Relaxed surfaces of LaIr (Cmcm)

Miller indices refer to the conventional cell with roughly a = 4.0 Å, b = 11.1 Å, c = 4.3 Å. A slab's termination, or an adsorbate's site, needn't be the most stable one. Unless it was free, the lattice is the bulk crystal's, which may come from another functional.

A (111) slab (12 Ir and 12 La atoms), relaxed in r2SCAN:
24
Lattice="5.831 0 0 1.4159 5.8328 0 0 0 30.6977" pbc="T T F"
La 3.633 2.086 8.029
Ir 0.66 1.465 8.068
La 6.532 4.432 8.614
Ir 3.564 5.034 8.779
Ir 3.669 0.727 10.582
La 0.764 1.39 10.817
La 3.681 3.764 11.385
Ir 6.595 4.445 11.578
Ir 2.242 5.806 13.496
La 3.745 0.65 13.632
La 0.83 3.012 14.248
Ir 3.755 3.644 14.415
Ir 5.242 5.109 16.283
La 2.336 5.741 16.449
La 3.837 2.271 17.065
Ir 0.925 2.948 17.202
Ir 2.402 4.308 19.12
La 5.317 4.989 19.313
La 0.986 1.531 19.881
Ir 3.912 2.194 20.116
Ir 5.433 3.719 21.919
La 2.465 4.321 22.084
Ir 1.09 1.456 22.629
La 3.948 0.835 22.669
